Relaxed surfaces of Pt2Li (R-3m)

Miller indices refer to the conventional cell with roughly a = 2.7 Å, c = 19.9 Å. A slab's termination, or an adsorbate's site, needn't be the most stable one. Unless it was free, the lattice is the bulk crystal's, which may come from another functional.

A (0001) slab (2 Li and 4 Pt atoms), relaxed in r2SCAN+rVV10:
6
Lattice="2.6785 0 0 -1.3392 2.3196 0 0 0 25.3299" pbc="T T F"
Pt 0 0 7.121
Li 0 1.546 9.22
Pt 1.339 0.773 11.346
Pt 0 1.546 13.984
Li 1.339 0.773 16.11
Pt 0 0 18.209
